Relaxed structures: I4/mmm WSi2(001) on Fm-3m TaN(100)

5 cells of WSi2(001) on 5 of TaN(100), with [1-20] along [01-3]; the film is strained by −3.1% and −3.1% in the plane and +1.2% along its normal. The learned potential PET-MAD placed the film on the substrate, for up to three pairs of terminations. DFT then relaxed up to 6 Å on each side of the interface, with the rest of the substrate held and the rest of the film rigid, and the same atoms of each slab alone.

The interface (30 N, 30 Si, 30 Ta and 15 W atoms), relaxed in r2SCAN+rVV10:
105
Lattice="3.1032 6.2063 0 -6.2063 3.1032 0 0 0 38.4" pbc="T T F"
N -3.381 3.003 6.975
N -0.277 3.003 6.975
N -3.381 6.106 6.975
N -0.277 6.106 6.975
N 2.826 6.106 6.975
Ta -1.831 1.448 7.337
Ta -4.934 4.551 7.337
Ta -1.831 4.551 7.337
Ta 1.272 4.551 7.337
Ta -1.831 7.654 7.337
Ta -3.341 3.025 9.262
Ta -0.238 3.025 9.262
Ta -3.341 6.128 9.262
Ta -0.238 6.128 9.262
Ta 2.865 6.128 9.262
N -1.789 1.476 9.513
N -4.892 4.58 9.513
N -1.789 4.58 9.513
N 1.314 4.58 9.513
N -1.789 7.683 9.513
N -3.404 3.011 11.517
N -0.301 3.011 11.517
N -3.404 6.114 11.517
N -0.301 6.114 11.517
N 2.802 6.114 11.517
Ta -1.844 1.462 11.728
Ta -4.947 4.565 11.728
Ta -1.844 4.565 11.728
Ta 1.259 4.565 11.728
Ta -1.844 7.668 11.728
Ta -6.15 3.148 13.733
Ta -3.064 3.139 13.718
Ta 0.051 3.128 13.741
Ta -3.033 6.228 13.714
Ta 0.065 6.237 13.69
N -1.524 1.583 14.033
N -1.512 4.665 14.046
N 1.597 4.684 14.015
N -1.523 7.788 14.042
N -4.619 4.69 14.063
N -0.039 6.195 15.899
N -0.016 0.018 16.021
N -3.117 3.089 16.018
N -0.022 3.098 16.004
N -3.143 6.241 15.975
Ta 1.438 4.656 16.19
Ta -1.647 1.508 16.268
Ta -4.617 4.665 16.343
Ta -1.587 4.702 16.272
Ta -1.582 7.695 16.277
N -1.387 4.493 18.348
N 1.605 4.725 18.286
Ta 0.012 6.163 18.267
N -1.555 1.569 18.372
Ta -3.141 3.242 18.4
N -4.945 4.576 18.407
Ta -3.299 6.137 18.373
N -1.616 7.789 18.385
Ta -3.07 9.238 19.125
Ta -0.096 2.993 19.226
Si -0.032 5.767 20.845
Si -2.67 3.728 20.922
Si -4.217 6.308 20.941
Si -0.782 1.269 21.142
Si -1.974 8.134 21.136
W -0.373 3.525 22.017
W -4.78 4.124 22.426
W 2.044 5.342 22.39
W -2.246 5.925 22.408
W -2.917 1.625 22.47
Si -2.571 3.79 23.649
Si -4.473 6.282 23.639
Si -0.729 1.348 23.678
Si -0.095 5.623 23.653
Si -1.991 8.146 23.692
Si -2.908 1.614 25.008
Si -0.417 3.488 25.036
Si -4.752 4.11 24.997
Si 2.058 5.347 25.009
Si -2.283 5.962 25.001
W -0.729 1.31 26.318
W -2.591 3.792 26.318
W -0.108 5.654 26.318
W -4.453 6.275 26.318
W -1.97 8.137 26.318
Si -2.901 1.618 27.635
Si -0.418 3.48 27.635
Si -4.763 4.1 27.635
Si 2.064 5.342 27.635
Si -2.28 5.962 27.635
Si -0.727 1.307 28.958
Si -2.589 3.79 28.958
Si -0.106 5.652 28.958
Si -4.451 6.272 28.958
Si -1.968 8.134 28.958
W -2.9 1.619 30.208
W -0.417 3.481 30.208
W -4.762 4.102 30.208
W 2.065 5.343 30.208
W -2.279 5.964 30.208
Si -0.725 1.309 31.575
Si -2.587 3.792 31.575
Si -0.104 5.654 31.575
Si -4.449 6.274 31.575
Si -1.966 8.136 31.575

The strained slab of I4/mmm WSi2(001) alone (30 Si and 15 W atoms), relaxed in r2SCAN+rVV10:
45
Lattice="3.1032 6.2063 0 -6.2063 3.1032 0 0 0 24" pbc="T T F"
Si -1.035 1.317 6.788
Si 1.448 3.178 6.788
Si -2.897 3.799 6.788
Si -0.414 5.661 6.788
Si -2.276 8.144 6.788
W -3.207 1.627 8.071
W -0.724 3.489 8.071
W -5.069 4.109 8.071
W 1.758 5.351 8.071
W -2.586 5.971 8.071
Si -1.034 1.317 9.363
Si 1.448 3.179 9.363
Si -2.896 3.799 9.363
Si -0.414 5.661 9.363
Si -2.276 8.144 9.363
Si -3.206 1.627 10.695
Si -0.723 3.489 10.695
Si -5.067 4.109 10.695
Si 1.759 5.35 10.695
Si -2.585 5.971 10.695
W -1.033 1.316 12.001
W 1.449 3.178 12.001
W -2.895 3.799 12.001
W -0.412 5.661 12.001
W -2.274 8.143 12.001
Si -3.205 1.625 13.318
Si -0.722 3.487 13.318
Si -5.067 4.107 13.318
Si 1.76 5.348 13.318
Si -2.584 5.969 13.318
Si -1.031 1.314 14.641
Si 1.451 3.176 14.641
Si -2.893 3.797 14.641
Si -0.411 5.658 14.641
Si -2.273 8.141 14.641
W -3.204 1.626 15.891
W -0.722 3.488 15.891
W -5.066 4.109 15.891
W 1.761 5.35 15.891
W -2.584 5.97 15.891
Si -1.029 1.316 17.257
Si 1.454 3.178 17.257
Si -2.891 3.799 17.257
Si -0.408 5.661 17.257
Si -2.27 8.143 17.257
